Relaxed structures: R-3m BaTiF6(11-20) on R-3c Ga2O3(0001)

2 cells of BaTiF6(11-20) on 3 of Ga2O3(0001), with [1-10-1] along [1-210]; the film is strained by +4.2% and +1.8% in the plane and −1.5% along its normal. The learned potential PET-MAD placed the film on the substrate, for up to three pairs of terminations. DFT then relaxed up to 6 Å on each side of the interface, with the rest of the substrate held and the rest of the film rigid, and the same atoms of each slab alone.

The strained slab of R-3m BaTiF6(11-20) alone (10 Ba, 60 F and 10 Ti atoms), relaxed in r2SCAN+rVV10:
80
Lattice="4.9855 0 0 -2.4927 12.9527 0 0 0 30.24" pbc="T T F"
F 3.208 1.131 6.591
F 0.476 2.845 6.588
F 1.952 7.619 6.591
F -0.766 9.311 6.588
F 0.298 0.35 7.788
Ti 4.334 1.991 7.757
F 3.387 3.634 7.781
F -0.966 6.817 7.788
Ti 3.086 8.468 7.758
F 2.152 10.119 7.781
Ba 1.218 5.229 8.004
Ba -0.031 11.701 8.004
F 3.185 1.317 9.135
F 0.497 2.674 9.133
F 1.933 7.8 9.135
F -0.748 9.143 9.133
F 2.499 4.615 10.236
F -0.059 5.843 10.238
F 1.252 11.09 10.237
F -1.306 12.319 10.238
Ba 1.839 1.99 11.44
Ba 0.592 8.466 11.443
F 4.228 0.472 11.526
F -0.545 3.511 11.529
Ti 3.711 5.229 11.546
F 2.982 6.949 11.525
F -1.791 9.987 11.529
Ti 2.464 11.706 11.546
F 2.482 4.618 12.803
F -0.047 5.845 12.803
F 1.236 11.094 12.803
F -1.293 12.322 12.803
F 3.105 1.38 13.851
F 0.576 2.607 13.851
F 1.859 7.856 13.851
F -0.67 9.084 13.851
F 0.071 0.26 15.136
Ti 4.333 1.993 15.137
F 3.61 3.727 15.137
Ba 1.218 5.232 15.136
F -1.176 6.736 15.136
Ti 3.087 8.47 15.137
F 2.364 10.203 15.137
Ba -0.028 11.708 15.136
F 3.105 1.379 16.422
F 0.576 2.607 16.422
F 1.859 7.856 16.422
F -0.67 9.084 16.422
F 2.482 4.618 17.47
F -0.047 5.845 17.47
F 1.236 11.094 17.47
F -1.294 12.322 17.47
F 4.233 0.489 18.755
Ba 1.841 1.994 18.755
F -0.553 3.498 18.755
Ti 3.71 5.232 18.755
F 2.987 6.965 18.755
Ba 0.595 8.47 18.755
F -1.799 9.974 18.755
Ti 2.464 11.708 18.755
F 2.489 4.63 20.034
F -0.057 5.833 20.036
F 1.243 11.106 20.034
F -1.303 12.31 20.036
F 3.178 1.337 21.117
F 0.511 2.66 21.125
F 1.931 7.813 21.117
F -0.736 9.136 21.125
Ba 1.22 5.237 22.295
Ba -0.026 11.713 22.295
F 0.27 0.335 22.479
Ti 4.334 1.997 22.49
F 3.408 3.656 22.479
F -0.977 6.811 22.479
Ti 3.088 8.473 22.49
F 2.162 10.132 22.479
F 3.199 1.156 23.665
F 0.475 2.83 23.674
F 1.952 7.632 23.665
F -0.772 9.307 23.674
